Relaxed crystal structures

Ca2Ta2O6F (Fd-3m), relaxed in r2SCAN:
{"group": "Fd-3m", "origin": 2, "cell": {"a": 10.333}, "sites": [["Ca", "16d", 0.5, 0.5, 0.5], ["Ta", "16c", 0, 0, 0], ["O", "48f", 0.3334, 0.125, 0.125], ["F", "8b", 0.375, 0.375, 0.375]]}

Ca2Ta2O6F (Fd-3m), relaxed in PBEsol:
{"group": "Fd-3m", "origin": 2, "cell": {"a": 10.267}, "sites": [["Ca", "16d", 0.5, 0.5, 0.5], ["Ta", "16c", 0, 0, 0], ["O", "48f", 0.3361, 0.125, 0.125], ["F", "8b", 0.375, 0.375, 0.375]]}

Sr2TiTaO6 (Fm-3m), relaxed in r2SCAN:
{"group": "Fm-3m", "cell": {"a": 7.949}, "sites": [["Sr", "8c", 0.25, 0.25, 0.25], ["Ta", "4a", 0, 0, 0], ["Ti", "4b", 0.5, 0.5, 0.5], ["O", "24e", 0.2504, 0, 0]]}

KSr3Ti2Ta2O12 (P-4m2), relaxed in r2SCAN:
{"group": "P-4m2", "cell": {"a": 5.607, "c": 7.925}, "sites": [["K", "1a", 0, 0, 0], ["Sr", "1b", 0.5, 0.5, 0], ["Sr", "1c", 0.5, 0.5, 0.5], ["Sr", "1d", 0, 0, 0.5], ["Ta", "2g", 0, 0.5, 0.2475], ["Ti", "2g", 0, 0.5, 0.7498], ["O", "2g", 0, 0.5, -0.0008], ["O", "2g", 0, 0.5, 0.5007], ["O", "8l", 0.2541, 0.2529, 0.2554]]}

Ba2HgTaO6 (Fm-3m), relaxed in r2SCAN:
{"group": "Fm-3m", "cell": {"a": 8.432}, "sites": [["Ba", "8c", 0.25, 0.25, 0.25], ["Ta", "4a", 0, 0, 0], ["Hg", "4b", 0.5, 0.5, 0.5], ["O", "24e", 0.234, 0, 0]]}

Ba2CdTaO6 (Fm-3m), relaxed in r2SCAN:
{"group": "Fm-3m", "cell": {"a": 8.386}, "sites": [["Ba", "8c", 0.25, 0.25, 0.25], ["Ta", "4a", 0, 0, 0], ["Cd", "4b", 0.5, 0.5, 0.5], ["O", "24e", 0.2356, 0, 0]]}

Ta2O3F3 (I213), relaxed in r2SCAN:
{"group": "I2_13", "cell": {"a": 7.923}, "sites": [["Ta", "8a", 0.0128, 0.0128, 0.0128], ["O", "12b", 0.0001, 0, 0.25], ["F", "12b", 0.5067, 0, 0.25]]}

KSr3Ti2Ta2O12 (P4/mmm), relaxed in r2SCAN:
{"group": "P4/mmm", "cell": {"a": 3.967, "c": 15.845}, "sites": [["K", "1c", 0.5, 0.5, 0], ["Sr", "2h", 0.5, 0.5, 0.2616], ["Sr", "1d", 0.5, 0.5, 0.5], ["Ta", "2g", 0, 0, 0.1266], ["Ti", "2g", 0, 0, 0.3787], ["O", "1a", 0, 0, 0], ["O", "2g", 0, 0, 0.2509], ["O", "1b", 0, 0, 0.5], ["O", "4i", 0, 0.5, 0.1303], ["O", "4i", 0, 0.5, 0.3757]]}

KSr3Ti2Ta2O12 (R-3m), relaxed in r2SCAN:
{"group": "R-3m", "cell": {"a": 5.608, "c": 27.495}, "sites": [["K", "3a", 0, 0, 0], ["Sr", "6c", 0, 0, 0.2471], ["Sr", "3b", 0, 0, 0.5], ["Ta", "6c", 0, 0, 0.3763], ["Ti", "6c", 0, 0, 0.1267], ["O", "9e", 0.5, 0, 0], ["O", "9d", 0.5, 0, 0.5], ["O", "18h", 0.4975, 0.5025, 0.2485]]}
